Relaxed structures: amorphous SiO2/HfO2 with an oxide layer of 75% In and 25% Zr

Each slab has the added oxide between SiO2 below and HfO2 above. Learned potentials melted, quenched and relaxed it. DFT then relaxed only its middle, for up to 12 steps.

A slab (Hf24In6O109Si24Zr2), relaxed in r2SCAN:
165
Lattice="10.5 0 0 0 10.5 0 0 0 29" pbc="T T F"
O 7.79 6.24 5.24
O 10.41 6.859 5.231
O 4.939 6.402 5.292
O 6.233 4.165 5.465
O 9.533 4.225 5.571
O 2.525 7.428 5.615
O 0.733 9.463 5.602
O 2.498 0.951 5.78
Si 6.339 5.727 5.796
Si 9.263 5.832 5.823
O 10.414 1.648 5.887
O 7.831 2.153 5.862
O 5.089 1.95 6.024
Si 0.988 7.881 5.951
Si 1.001 0.464 6.228
Si 6.422 2.822 6.333
Si 9.294 2.764 6.296
Si 3.802 6.824 6.407
Si 3.625 1.691 6.692
O 2.949 3.075 7.179
O 3.467 5.588 7.441
O 6.349 5.993 7.402
O 9.305 6.053 7.447
O 4.55 7.909 7.373
O 0.857 7.606 7.553
O 0.977 0.293 7.834
O 1.061 4.887 7.79
O 3.947 0.714 7.926
O 9.174 3.035 7.92
O 6.599 3.22 7.92
O 7.126 8.416 7.877
Si 2.572 4.368 8.053
Si 5.906 7.375 8.107
Si 0.24 6.236 8.183
O 9.079 9.995 8.566
O 6.504 0.295 8.67
Si 7.905 3.385 8.897
Si 7.565 9.588 8.896
Si 4.939 0.409 9.147
Si 0.076 10.439 9.116
O 3.038 3.892 9.469
O 5.64 7.151 9.694
O 8.569 4.618 9.818
O 0.446 6.413 9.756
O 0.836 9.185 9.809
O 4.611 9.549 10.006
O 4.761 1.609 10.191
O 7.138 2.722 10.241
O 0.008 1.077 10.264
O 7.183 9.092 10.45
Si 5.649 8.47 10.659
Si 5.726 2.571 11.039
Si 3.101 3.953 11.059
O 2.373 5.383 11.321
Si 0.975 6.188 11.276
O 4.717 3.829 11.405
Si 0.85 9.076 11.408
Si 8.883 4.643 11.453
O 2.19 2.794 11.681
O 9.56 3.228 11.893
O 10.075 5.684 11.927
O 1.439 7.638 11.891
O 9.818 9.171 11.905
Zr 0.477 1.865 12.067
O 1.814 10.173 12.129
O 5.251 8.046 12.168
O 7.539 5.163 12.257
O 6.146 1.838 12.417
Zr 6.307 6.401 13.233
In 3.271 9.238 13.346
O 9.729 0.915 13.53
O 4.464 5.772 13.529
Hf 8.777 9.623 13.452
O 7.616 7.948 13.57
Si 5.843 1.144 13.84
O 1.696 5.389 13.769
O 4.724 0.02 13.856
O 1.352 2.316 14.174
O 7.314 0.534 14.305
Si 3.095 5.877 14.363
O 2.915 7.533 14.694
O 5.463 2.363 14.883
O 9.241 3.639 14.92
O 1.902 10.092 14.869
O 9.784 8.87 14.982
In 0.685 4.282 15.147
Si 1.539 1.132 15.248
Hf 8.84 1.837 15.211
O 6.761 6.138 15.305
In 8.632 7.078 15.261
O 3.304 4.784 15.604
O 10.403 6.207 15.745
In 1.17 8.21 15.782
O 0.117 1.185 16.143
O 2.81 1.634 16.198
Hf 4.286 3.169 16.172
O 7.742 1.77 16.88
O 0.954 4.225 17.398
In 6.795 5.834 17.439
O 8.614 7.252 17.432
O 5.326 4.346 17.469
O 1.327 7.148 17.582
O 1.595 9.653 17.592
O 8.497 4.636 17.724
O 5.032 9.801 17.725
Hf 3.229 0.387 17.944
O 4.691 1.921 17.93
Hf 10.217 5.902 17.9
O 8.439 9.978 17.903
In 10.383 0.483 18.125
Hf 6.695 0.583 18.099
O 1.961 1.612 18.792
O 6.528 7.341 18.893
O 9.98 2.213 19.096
Hf 1.344 3.409 19.209
Hf 8.455 8.433 19.2
Hf 5.122 3.445 19.308
Hf 8.423 3.398 19.28
Hf 1.513 8.29 19.265
Hf 4.93 8.46 19.348
O 6.811 2.083 19.419
O 3.316 7.38 19.351
O 10.168 7.253 19.477
O 3.233 4.162 19.654
O 10.212 4.65 19.744
O 3.266 9.921 19.739
O 6.688 4.636 19.782
O 10.295 9.72 19.761
O 6.72 9.784 19.786
O 1.475 3.393 21.407
O 4.973 3.392 21.407
O 8.474 3.392 21.409
O 1.472 8.642 21.409
O 4.974 8.643 21.411
O 8.474 8.643 21.411
O 1.475 0.668 21.604
O 4.977 0.667 21.603
O 8.474 0.666 21.608
O 1.478 5.918 21.601
O 4.974 5.917 21.604
O 8.475 5.916 21.607
Hf 3.225 4.803 21.892
Hf 6.723 4.804 21.892
Hf 10.226 4.804 21.892
Hf 3.225 10.055 21.892
Hf 6.724 10.053 21.897
Hf 10.225 10.053 21.895
Hf 1.476 2.14 22.991
Hf 4.975 2.138 22.991
Hf 8.475 2.139 22.992
Hf 1.476 7.388 22.991
Hf 4.974 7.388 22.993
Hf 8.476 7.388 22.993
O 3.226 0.991 23.417
O 6.724 0.991 23.422
O 10.225 0.991 23.418
O 3.224 3.432 23.364
O 6.721 3.43 23.363
O 10.225 3.43 23.362
O 3.225 6.241 23.42
O 6.723 6.242 23.417
O 10.228 6.238 23.417
O 3.221 8.682 23.363
O 6.724 8.681 23.368
O 10.225 8.678 23.366

A slab (Hf24In6O109Si24Zr2), relaxed in r2SCAN:
165
Lattice="10.5 0 0 0 10.5 0 0 0 29" pbc="T T F"
O 8.519 3.264 5.349
O 7.074 5.351 5.278
O 4.987 6.878 5.438
O 9.658 9.838 5.469
O 0.181 1.954 5.617
O 0.359 4.674 5.63
O 10.15 7.222 5.641
O 5.812 2.971 5.716
O 2.232 6.563 5.708
O 7.643 7.976 5.718
O 3.707 4.437 5.753
Si 7.146 3.866 5.946
Si 6.57 6.749 5.928
Si 9.993 3.36 6.04
Si 3.713 6.039 6.101
Si 9.18 8.419 6.145
Si 0.732 6.16 6.209
Si 0.029 0.477 6.269
O 3.584 1.677 6.361
Si 4.358 3.107 6.45
O 1.559 10.446 6.477
Si 2.772 0.63 7.319
O 6.54 6.491 7.516
O 7.267 3.893 7.571
O 9.779 0.637 7.713
O 9.819 3.483 7.652
O 3.912 6.239 7.705
O 0.684 6.24 7.839
O 9.44 8.628 7.764
O 3.672 9.899 7.921
O 4.418 3.445 8.02
O 2.139 1.494 8.547
Si 8.556 4.02 8.526
Si 5.299 6.483 8.528
O 8.817 5.601 8.849
Si 9.726 9.904 8.79
Si 10.324 6.153 9.209
O 5.203 8.002 9.152
Si 4.509 9.456 9.236
O 5.471 0.222 9.518
Si 4.655 3.834 9.568
O 5.416 5.293 9.624
O 0.583 10.151 9.623
O 8.432 10.073 9.713
Si 1.267 1.134 9.88
O 8.434 3.132 9.883
O 0.704 5.093 10.053
O 10.126 7.499 10.137
O 0.362 2.417 10.165
O 5.59 2.727 10.316
O 3.202 3.934 10.299
O 3.611 9.346 10.631
Si 5.674 1.186 10.819
Si 2.132 5.046 10.824
O 2.815 6.497 10.751
Si 9.511 2.656 11.041
O 2.071 0.914 11.261
Si 8.37 10.397 11.299
O 6.93 0.551 11.602
O 9.332 1.137 11.672
Si 10.11 8.022 11.687
Si 3.264 0.006 11.795
O 4.506 1.009 11.917
O 8.785 8.969 11.991
In 3.699 7.6 12.147
O 0.873 8.9 12.109
O 9.496 3.696 12.24
O 1.678 4.704 12.366
O 10.233 6.705 12.675
O 5.497 7.695 12.977
O 3.132 9.6 13.12
Si 0.951 5.789 13.315
O 2.287 6.769 13.707
In 1.362 9.036 14.075
In 9.142 3.498 14.224
O 7.128 2.826 14.302
O 0.188 5.167 14.614
O 5.938 10.168 14.709
Zr 5.931 8.186 14.812
O 10.183 2.008 15.093
In 6.17 4.561 15.227
O 4.797 6.102 15.218
O 7.914 7.588 15.174
O 0.452 10.041 15.547
Zr 6.329 1.402 15.556
O 0.918 7.522 15.595
O 3.966 8.56 15.635
O 8.243 4.843 15.714
O 4.899 3 15.83
Hf 9.527 6.667 15.793
Hf 2.97 6.862 15.763
O 8.259 0.271 15.902
Si 9.838 0.689 15.889
O 6.983 2.478 17.293
O 2.612 5.469 17.309
O 6.067 8.065 17.265
O 5.891 0.209 17.413
O 9.594 8.247 17.394
O 10.16 0.535 17.511
O 2.68 0.025 17.559
O 2.519 2.835 17.555
In 4.332 3.961 17.644
O 6.204 5.148 17.556
O 9.812 5.642 17.565
O 2.623 8.002 17.554
In 7.77 9.361 17.573
O 9.776 3.075 17.658
Hf 0.954 9.337 17.797
Hf 4.366 9.28 17.785
Hf 8.044 4.1 17.883
Hf 0.998 4.005 18.012
Hf 6.307 1.468 19.044
Hf 6.134 6.67 18.992
Hf 2.732 1.403 19.053
O 4.575 2.486 19.106
Hf 2.684 6.662 19.126
Hf 9.686 1.598 19.177
Hf 9.569 6.914 19.156
O 4.448 7.825 19.244
O 7.797 7.861 19.223
O 8.016 0.124 19.344
O 0.873 7.857 19.265
O 0.96 0.005 19.527
O 0.977 2.594 19.479
O 7.968 2.719 19.5
O 1.064 5.293 19.546
O 4.345 5.316 19.468
O 7.995 5.37 19.502
O 4.426 10.494 19.522
O 2.705 1.183 21.186
O 6.21 1.18 21.186
O 9.707 1.183 21.189
O 2.704 6.434 21.188
O 6.209 6.431 21.183
O 9.71 6.432 21.183
O 2.708 3.905 21.383
O 6.208 3.903 21.376
O 9.709 3.903 21.385
O 2.707 9.156 21.385
O 6.209 9.152 21.379
O 9.707 9.155 21.38
Hf 0.958 5.02 21.672
Hf 4.458 5.019 21.667
Hf 7.959 5.018 21.666
Hf 0.956 10.27 21.672
Hf 4.458 10.268 21.669
Hf 7.958 10.27 21.67
Hf 2.708 2.432 22.772
Hf 6.208 2.433 22.769
Hf 9.707 2.432 22.776
Hf 2.707 7.683 22.773
Hf 6.208 7.681 22.769
Hf 9.707 7.681 22.769
O 0.957 1.138 23.147
O 4.457 1.136 23.141
O 7.958 1.137 23.145
O 0.956 6.387 23.146
O 4.46 6.385 23.142
O 7.959 6.387 23.139
O 0.958 3.58 23.199
O 4.459 3.578 23.194
O 7.954 3.58 23.196
O 0.955 8.83 23.197
O 4.459 8.827 23.196
O 7.957 8.829 23.197

A slab (Hf24In6O109Si24Zr2), relaxed in r2SCAN:
165
Lattice="10.5 0 0 0 10.5 0 0 0 29" pbc="T T F"
O 1.726 0.815 5.288
O 8.563 4.352 5.342
O 8.873 7.211 5.421
O 9.904 9.843 5.409
O 4.494 1.259 5.487
O 7.326 1.817 5.612
O 9.898 2.016 5.646
O 2.766 3.223 5.669
O 5.592 3.574 5.893
Si 0.227 0.651 5.95
Si 2.967 1.622 5.98
Si 8.563 2.838 6.027
Si 8.208 5.837 5.998
O 6.58 5.995 5.95
Si 5.797 2.002 6.155
O 1.761 5.754 6.174
Si 9.53 8.482 6.237
Si 2.728 4.519 6.623
Si 5.654 4.928 6.759
O 0.451 7.987 6.791
O 4.114 5.325 6.884
Si 1.43 6.865 7.325
O 8.553 8.902 7.45
O 0.432 0.506 7.566
O 2.876 1.287 7.574
O 8.455 3.114 7.641
O 8.64 5.703 7.568
O 5.712 1.647 7.726
O 2.188 3.916 8.038
O 2.737 7.598 7.955
O 6.353 4.644 8.205
Si 7.969 4.474 8.415
Si 1.719 0.686 8.549
O 0.811 6.047 8.577
Si 8.082 9.222 8.947
O 6.681 10.021 8.868
Si 6.174 1.026 9.1
O 2.452 9.88 9.116
Si 1.354 4.68 9.197
Si 2.579 8.323 9.469
O 7.682 7.784 9.646
O 7.42 1.867 9.679
O 0.174 3.72 9.707
O 1.26 1.473 9.856
O 8.333 4.573 9.946
O 9.264 9.858 9.876
O 5.045 1.069 10.263
O 3.881 8.008 10.415
O 1.269 8.069 10.432
O 2.256 5.043 10.504
Si 0.364 2.476 10.727
O 9.44 1.894 11.247
Si 7.815 1.96 11.227
Si 7.531 7.505 11.238
Zr 10.397 9.167 11.369
Si 8.039 4.668 11.543
O 7.151 6.001 11.679
O 6.23 8.325 11.748
Si 5.285 0.777 11.848
Si 4.622 8.398 11.799
O 7.211 3.301 11.883
O 8.893 8 11.944
O 6.987 0.762 12.038
O 1.257 3.092 11.979
Si 2.027 4.557 12.022
O 0.984 0.271 12.18
O 4.429 9.957 12.195
O 9.347 4.641 12.411
O 4.669 1.908 12.779
O 3.452 4.558 12.797
O 1.177 5.49 13.06
O 4.16 7.571 13.143
Si 0.413 0.541 13.658
O 9.953 9.666 13.725
O 9.859 1.769 13.96
In 10.318 3.94 14.04
Hf 4.033 3.122 14.109
In 2.688 6.379 14.163
In 8.214 0.226 14.414
O 5.673 4.006 14.646
O 6.299 10.053 14.563
O 1.913 3.214 14.797
In 5.351 8.293 14.791
O 1.76 7.984 14.881
O 1.361 0.44 14.978
O 6.251 6.56 15.251
O 7.36 1.627 15.737
O 3.981 1.788 15.694
O 9.579 4.782 15.723
Si 5.483 5.225 15.682
O 3.815 5.492 15.729
Hf 0.543 9.024 15.921
O 4.361 9.421 16.245
O 9.26 10.07 16.197
Hf 5.651 0.694 16.316
Zr 2.009 1.986 16.309
O 5.682 4.741 17.224
O 10.317 7.617 17.191
In 8.844 1.588 17.251
O 0.34 2.434 17.437
Hf 8.861 5.218 17.437
O 1.646 9.955 17.424
O 6.878 10.03 17.516
O 2.666 3.527 17.714
O 2.315 6.899 17.733
O 8.037 3.438 17.831
O 7.735 6.878 17.777
Hf 3.425 8.735 17.916
Hf 3.664 5.348 18.047
In 8.631 8.831 18.017
O 5.537 1.786 18.069
O 4.761 7.223 18.194
O 9.474 0.33 18.745
O 10.375 5.106 18.73
O 4.341 10.041 19.002
Hf 1.187 3.444 19.113
Hf 6.374 3.424 19.078
Hf 0.836 6.958 19.131
Hf 6.178 0.063 19.318
Hf 6.352 6.708 19.284
Hf 0.758 10.267 19.345
O 4.966 4.958 19.53
O 10.118 8.5 19.573
O 1.78 1.58 19.695
O 7.536 5.101 19.721
O 2.229 5.166 19.695
O 2.155 8.612 19.696
O 7.132 8.644 19.733
O 7.296 1.709 19.829
O 0.947 3.37 21.385
O 6.197 3.37 21.391
O 0.946 6.872 21.387
O 6.195 6.873 21.392
O 0.945 10.37 21.386
O 6.194 10.371 21.392
O 3.476 3.371 21.585
O 8.725 3.372 21.589
O 3.474 6.871 21.586
O 8.722 6.874 21.59
O 3.473 10.371 21.586
O 8.722 10.372 21.589
Hf 2.362 1.621 21.869
Hf 7.611 1.622 21.877
Hf 2.363 5.119 21.87
Hf 7.613 5.122 21.875
Hf 2.361 8.621 21.87
Hf 7.609 8.622 21.879
Hf 4.948 3.37 22.976
Hf 10.2 3.371 22.973
Hf 4.946 6.87 22.976
Hf 10.198 6.872 22.973
Hf 4.945 10.371 22.976
Hf 10.198 10.371 22.973
O 0.993 1.622 23.341
O 6.242 1.621 23.349
O 0.994 5.119 23.341
O 6.243 5.12 23.346
O 0.993 8.622 23.344
O 3.801 1.622 23.399
O 9.053 1.622 23.402
O 3.802 5.121 23.4
O 9.054 5.124 23.401
O 3.8 8.621 23.398
O 6.241 8.621 23.351
O 9.053 8.623 23.402

A slab (Hf24In6O109Si24Zr2), relaxed in r2SCAN:
165
Lattice="10.5 0 0 0 10.5 0 0 0 29" pbc="T T F"
O 9.453 1.031 5.28
O 2.692 1.472 5.292
O 0.976 9.902 5.272
O 3.265 4.152 5.514
O 4.354 6.725 5.538
O 9.105 8.671 5.478
O 3.424 9.337 5.465
O 8.498 3.562 5.661
Si 9.963 10.041 5.791
O 0.69 3.065 5.91
O 5.934 4.643 5.95
Si 2.359 10.477 5.887
Si 2.338 2.895 6.042
O 8.193 6.123 6.005
Si 9.647 2.476 6.075
Si 4.397 5.188 6.153
Si 4.208 8.184 6.285
Si 7.524 4.675 6.39
Si 8.807 7.499 6.612
O 5.645 8.907 6.563
O 9.979 10.101 7.413
O 2.252 0.192 7.519
O 10.143 7.243 7.475
O 9.347 2.107 7.638
O 2.799 2.696 7.599
O 3.351 7.867 7.638
O 3.961 5.355 7.721
O 7.769 8.031 7.718
Si 6.704 9.219 7.748
O 7.481 0.161 7.765
O 7.533 4.379 7.976
Si 9.003 0.622 8.195
Si 2.952 1.328 8.463
Si 3.072 6.487 8.473
O 1.5 6.109 8.607
O 4.458 0.77 8.727
Si 0.002 6.578 8.862
O 6.622 1.96 9.21
O 9.556 5.312 9.25
O 6.093 9.495 9.247
Si 7.274 3.44 9.302
Si 5.762 0.595 9.622
O 9.103 0.62 9.81
O 2.22 1.474 9.873
O 3.72 6.776 9.954
O 8.639 3.189 10.175
O 6.285 4.315 10.241
O 10.149 7.312 10.311
Si 9.42 5.871 10.794
Si 9.159 1.84 10.905
O 5.471 0.671 11.181
Si 1.732 1.489 11.398
O 0.185 1.917 11.387
O 7.951 5.934 11.453
Si 6.575 5.038 11.648
Si 3.941 6.805 11.573
O 0.028 5.086 11.684
O 5.266 5.917 11.985
O 2.086 0.079 12.147
O 2.558 6.106 12.114
O 8.24 1.661 12.222
O 2.574 2.662 12.211
O 4.162 8.203 12.354
In 4.239 10.26 12.422
Si 1.121 5.721 12.686
O 6.858 3.977 12.862
Si 7.345 2.446 13.348
O 0.387 6.896 13.49
O 6.084 1.543 13.713
Si 2.061 2.982 13.718
O 1.396 4.507 13.78
O 0.966 1.835 14.031
O 3.764 0.123 14.412
In 1.617 10.314 14.376
O 8.276 2.802 14.654
O 8.832 5.706 14.805
Si 9.96 6.848 14.845
O 3.169 3.187 14.88
O 9.256 8.308 14.902
O 2.322 8.572 15.088
In 4.801 1.733 15.302
O 3.556 6.274 15.415
In 9.93 1.984 15.546
In 7.175 4.866 15.542
Zr 4.119 8.191 15.502
O 0.24 0.079 15.941
Zr 2.162 4.986 15.859
In 7.54 8.48 15.887
O 5.885 9.778 15.943
O 5.838 3.413 16.048
O 0.57 6.463 16.023
O 6.197 6.838 15.95
O 0.685 3.494 16.23
O 4.464 1.472 17.482
O 4.335 8.303 17.562
O 9.613 1.706 17.706
O 9.625 8.459 17.749
O 7.132 4.991 17.785
O 6.941 1.455 17.909
O 4.583 4.999 17.909
O 1.923 5.081 17.865
O 1.649 8.558 17.915
O 1.659 1.483 17.976
O 9.854 5.041 18.028
O 6.972 8.508 17.955
Hf 0.427 10.245 17.986
Hf 5.744 10.292 18.022
Hf 5.72 3.232 18.099
Hf 5.716 6.679 18.14
Hf 0.376 6.837 18.173
Hf 0.437 3.283 18.258
Hf 3.07 1.44 19.352
Hf 8.332 1.535 19.381
Hf 3.203 5.002 19.448
Hf 8.399 5.015 19.43
Hf 3.04 8.493 19.362
Hf 8.382 8.554 19.43
O 4.239 10.213 19.386
O 4.23 3.135 19.518
O 9.501 10.319 19.478
O 4.256 6.812 19.62
O 9.476 3.226 19.728
O 9.481 6.833 19.7
O 1.752 3.328 19.847
O 6.953 3.3 19.797
O 1.71 6.747 19.812
O 6.947 6.701 19.803
O 1.726 10.236 19.844
O 6.953 10.247 19.822
O 2.858 1.513 21.509
O 8.108 1.512 21.51
O 2.857 5.007 21.507
O 8.107 5.009 21.512
O 2.856 8.512 21.504
O 8.105 8.51 21.509
O 0.33 1.516 21.705
O 5.579 1.508 21.698
O 0.328 5.011 21.703
O 5.579 5.005 21.703
O 0.328 8.512 21.705
O 5.578 8.506 21.701
Hf 1.447 3.263 21.993
Hf 6.697 3.257 21.991
Hf 1.442 6.761 21.988
Hf 6.693 6.757 21.992
Hf 1.444 10.263 21.991
Hf 6.695 10.258 21.991
Hf 4.112 1.506 23.092
Hf 9.36 1.512 23.096
Hf 4.108 5.004 23.093
Hf 9.36 5.009 23.096
Hf 4.106 8.506 23.09
Hf 9.356 8.51 23.095
O 0.008 3.263 23.521
O 2.816 3.261 23.468
O 5.258 3.253 23.517
O 8.066 3.26 23.468
O 0.004 6.759 23.517
O 2.812 6.762 23.46
O 5.253 6.755 23.516
O 8.062 6.763 23.467
O 0.005 10.262 23.516
O 2.814 10.258 23.464
O 5.255 10.257 23.514
O 8.063 10.261 23.467

A slab (Hf24In6O109Si24Zr2), relaxed in r2SCAN:
165
Lattice="10.5 0 0 0 10.5 0 0 0 29" pbc="T T F"
O 9.097 1.572 5.178
O 8.231 4.339 5.266
O 7.171 6.848 5.268
O 8.261 9.441 5.323
O 0.413 10.182 5.567
Si 9.341 0.075 5.829
O 5.529 4.785 5.938
Si 7.1 5.345 5.948
O 3.192 10.084 5.919
Si 8.939 3.014 5.97
Si 7.196 8.347 5.956
O 5.653 8.899 5.973
O 5.599 0.946 6.152
O 2.897 3.779 6.391
O 10.487 3.394 6.481
Si 4.717 10.113 6.539
Si 1.708 10.411 6.551
O 1.726 1.472 6.989
O 7.702 2.66 6.993
Si 4.393 4.19 6.997
Si 1.526 3.075 7.055
Si 6.295 1.896 7.29
O 9.164 0.213 7.447
O 7.541 5.536 7.508
O 7.702 8.119 7.485
O 5.116 2.912 7.692
O 1.435 9.415 7.807
O 4.487 10.1 8.148
O 4.138 5.215 8.229
O 6.744 0.899 8.482
Si 7.386 6.855 8.452
O 1.603 3.578 8.588
Si 8.28 0.438 8.767
O 5.848 6.997 8.951
Si 1.609 9.501 9.431
Si 4.959 5.753 9.524
O 9.122 1.512 9.612
O 8.383 6.678 9.693
O 8.111 9.595 9.66
Si 4.386 9.956 9.735
O 3.081 8.988 9.916
O 1.506 0.519 10.028
O 6.012 4.613 9.996
Si 1.298 3.853 10.134
O 0.512 8.572 10.188
O 4.064 0.937 10.321
O 10.246 3.669 10.501
O 5.616 9.344 10.543
O 1.686 5.34 10.606
O 4.066 6.222 10.807
Si 9.276 2.439 10.917
Si 2.625 1.286 10.97
O 2.257 2.857 10.973
Si 7.159 9.502 10.981
O 7.82 3.051 11.239
Si 8.307 6.754 11.305
Si 6.703 4.193 11.406
Si 2.699 6.013 11.671
Si 0.458 7.995 11.699
O 9.835 6.832 11.842
O 7.592 8.135 11.771
O 7.456 0.248 11.914
O 7.49 5.529 11.948
O 10.031 1.65 12.143
O 1.914 7.392 12.144
O 5.444 3.697 12.301
O 2.651 0.845 12.521
O 0.177 9.116 12.864
In 9.062 0.04 13.135
O 2.866 5.213 13.072
In 1.151 1.497 13.745
Si 5.592 3.112 13.821
O 5.288 1.517 13.9
O 7.163 3.57 14.076
O 3.754 8.167 14.272
In 1.517 8.364 14.618
O 7.687 9.858 14.574
Zr 4.172 0.049 14.734
O 9.835 1.35 14.837
O 4.611 3.888 14.889
O 2.201 10.392 14.861
O 1.633 3.102 15.022
Zr 2.75 4.79 14.986
O 6.351 6.93 14.97
Si 4.888 7.57 15.306
In 8.17 8.014 15.343
O 1.351 6.311 15.386
O 8.955 6.109 15.578
Hf 7.673 4.474 15.731
O 10.28 8.901 15.693
In 7.914 0.912 15.865
O 5.189 9.081 15.977
O 4.155 6.404 16.243
O 4.442 0.973 16.446
O 6.915 2.603 16.354
In 0.277 2.344 16.681
O 9.361 3.925 16.701
Hf 10.44 5.884 16.971
O 8.434 8.466 17.348
O 1.342 4.421 17.388
O 1.276 0.647 17.508
O 9.268 0.837 17.467
O 6.687 4.698 17.501
O 6.727 0.567 17.728
Hf 5.383 2.366 17.692
Hf 10.276 9.502 17.677
O 0.767 7.627 17.792
O 5.97 7.725 17.97
Hf 5.206 9.716 17.977
O 4.109 3.931 18.1
Hf 5.134 5.906 18.053
O 3.365 9.132 18.501
O 8.961 6.012 18.628
O 4.33 1.019 18.896
Hf 2.36 4.355 19.145
Hf 7.709 7.831 19.12
Hf 2.408 0.624 19.151
Hf 8.078 0.899 19.244
Hf 7.964 4.294 19.21
O 3.552 6.202 19.188
Hf 2.148 7.691 19.242
O 9.061 2.663 19.37
O 9.019 9.552 19.404
O 6.499 2.611 19.481
O 1.651 2.502 19.59
O 1.131 5.901 19.724
O 6.504 5.938 19.71
O 1.152 9.516 19.665
O 6.397 9.484 19.697
O 2.396 0.755 21.313
O 7.648 0.763 21.32
O 2.399 4.259 21.314
O 7.649 4.253 21.32
O 2.398 7.757 21.318
O 7.648 7.757 21.319
O 5.12 0.759 21.509
O 10.369 0.757 21.508
O 5.121 4.256 21.512
O 10.371 4.259 21.511
O 5.122 7.757 21.513
O 10.369 7.758 21.512
Hf 0.985 2.508 21.795
Hf 6.238 2.507 21.805
Hf 0.986 6.008 21.8
Hf 6.235 6.006 21.802
Hf 0.986 9.508 21.799
Hf 6.235 9.509 21.8
Hf 3.649 0.756 22.898
Hf 8.901 0.757 22.903
Hf 3.649 4.255 22.901
Hf 8.901 4.256 22.904
Hf 3.65 7.756 22.902
Hf 8.9 7.757 22.902
O 2.355 2.508 23.268
O 4.796 2.505 23.327
O 7.606 2.51 23.282
O 10.049 2.506 23.324
O 2.355 6.008 23.275
O 4.796 6.006 23.327
O 7.606 6.009 23.275
O 10.047 6.007 23.326
O 2.355 9.511 23.273
O 4.796 9.507 23.324
O 7.605 9.511 23.273
O 10.047 9.508 23.326

A slab (Hf24In6O109Si24Zr2), relaxed in r2SCAN:
165
Lattice="10.5 0 0 0 10.5 0 0 0 29" pbc="T T F"
O 8.393 4.509 5.144
O 8.244 7.063 5.134
O 7.973 9.884 5.218
O 0.347 5.81 5.355
O 7.394 2.097 5.486
O 5.726 4.216 5.619
O 3.001 4.612 5.648
Si 9.213 5.822 5.67
O 9.852 1.128 5.822
Si 7.237 3.66 5.923
Si 8.248 0.815 5.995
Si 8.273 8.459 5.975
O 0.649 3.451 6.066
Si 1.443 4.853 6.158
O 4.195 2.248 6.255
Si 4.308 3.884 6.342
O 9.821 8.393 6.412
Si 0.405 1.994 6.702
O 1.873 1.411 6.953
O 1.326 9.439 7.222
Si 3.43 1.327 7.343
O 9.158 5.789 7.297
O 7.431 8.527 7.391
O 3.8 10.243 7.447
O 7.784 0.582 7.548
O 7.485 3.846 7.535
O 1.698 5.361 7.689
Si 0.031 8.687 7.815
O 4.382 4.26 7.946
O 3.086 7.684 8.009
O 10.147 2.132 8.098
Si 2.68 9.255 8.07
Si 8.338 4.94 8.393
Si 7.905 9.722 8.429
Si 1.965 6.646 8.628
O 0.535 7.417 8.685
O 3.798 1.893 8.815
O 9.495 9.501 8.759
Si 4.329 3.359 9.315
O 9.403 4.232 9.389
O 7.31 5.652 9.431
Si 9.998 2.751 9.54
O 2.455 9.584 9.644
O 6.98 9.746 9.745
O 5.798 3.491 9.989
O 2.521 6.347 10.103
O 9.104 1.677 10.349
O 0.903 2.869 10.281
O 3.297 3.826 10.474
Si 6.525 4.821 10.631
O 0.613 0.081 11.147
Si 1.883 9.597 11.15
Si 1.932 3.567 11.286
O 5.454 5.739 11.362
Si 7.11 10.008 11.359
Si 9.661 0.628 11.458
Si 2.001 6.522 11.63
O 1.431 8.079 11.617
O 8.725 9.825 11.635
O 7.703 4.237 11.657
O 6.659 0.96 11.836
O 1.241 5.013 11.757
O 2.934 10.375 12.111
O 6.506 8.762 12.226
O 2.18 2.528 12.5
O 9.505 1.451 12.851
In 9.029 5.471 12.882
In 7.562 2.456 12.956
O 2.922 6.529 12.962
Si 2.847 1.158 13.138
In 4.904 6.052 13.285
O 7.244 6.451 13.489
O 4.282 1.545 13.701
Si 6.865 8.055 13.654
O 0.033 6.411 13.841
O 8.449 3.996 14.202
O 1.84 0.719 14.343
In 9.068 0.117 14.435
O 5.443 7.886 14.436
O 8.066 8.742 14.45
O 5.286 4.536 14.624
O 7.239 1.277 14.762
O 0.115 9.251 14.81
Zr 1.69 6.754 14.971
O 2.634 8.743 15.066
O 2.006 4.662 15.178
Si 1.528 9.923 15.296
In 5.284 1.307 15.416
Hf 7.124 4.934 15.509
O 9.851 1.79 15.552
Hf 0.538 3.375 15.843
O 3.6 6.449 15.848
O 7.946 6.544 16.285
Hf 9.228 8.09 16.283
Hf 3.775 4.458 16.35
Zr 4.416 8.316 16.404
O 7.572 3.31 16.615
O 0.62 7.302 16.612
O 8.667 10.015 16.621
O 4.818 2.736 16.832
O 1.4 10.372 16.817
O 4.813 10.371 16.832
Hf 8.442 1.436 17.013
O 1.852 2.579 16.951
O 5.761 5.133 17.105
O 10.202 4.443 17.162
O 5.778 7.792 17.789
O 3.122 8.312 17.877
O 6.795 1.443 18.213
Hf 6.325 3.574 18.212
O 3.335 4.606 18.304
O 9.034 7.826 18.268
Hf 1.216 1.101 18.356
O 9.781 1.924 18.364
Hf 4.982 0.665 18.762
Hf 7.337 6.722 18.752
In 0.765 7.704 18.787
O 7.912 4.729 18.863
O 3.119 1.42 19.024
Hf 9.904 4.099 19.143
O 0.762 9.874 19.448
Hf 4.218 7.679 19.455
O 5.184 2.679 19.675
O 0.171 5.777 19.688
O 5.521 6.162 19.745
O 1.156 2.824 19.801
Hf 3.17 3.433 19.782
O 5.209 9.546 19.827
O 2.346 7.03 20.044
O 7.657 7.028 20.736
O 10.04 7.953 21.073
O 9.462 3.788 21.165
O 4.333 4.322 21.345
Hf 0.258 9.853 21.419
O 4.35 0.943 21.505
O 6.963 0.941 21.454
O 9.671 1.045 21.482
O 6.861 4.388 21.463
O 4.4 7.792 21.469
O 1.578 4.415 21.688
Hf 0.909 6.412 21.67
Hf 5.84 2.669 21.84
Hf 0.508 2.614 21.947
Hf 5.946 6.203 21.87
O 1.65 0.756 22.012
O 1.672 8.36 22.218
Hf 5.747 9.882 22.183
Hf 8.521 7.624 22.542
O 6.546 8.151 22.672
Hf 8.432 4.316 22.866
O 9.825 6.048 22.878
Hf 8.3 1.003 23.019
Hf 3.126 4.418 22.99
O 9.26 9.524 22.981
Hf 3.366 7.765 23.127
Hf 3.226 1.139 23.151
O 7.194 2.755 23.349
O 4.473 2.739 23.381
O 4.551 6.031 23.39
O 7.395 5.99 23.368
O 2.097 6.174 23.431
O 9.669 2.672 23.5
O 1.995 2.748 23.553
O 3.927 9.72 23.576
O 6.684 0.059 23.758
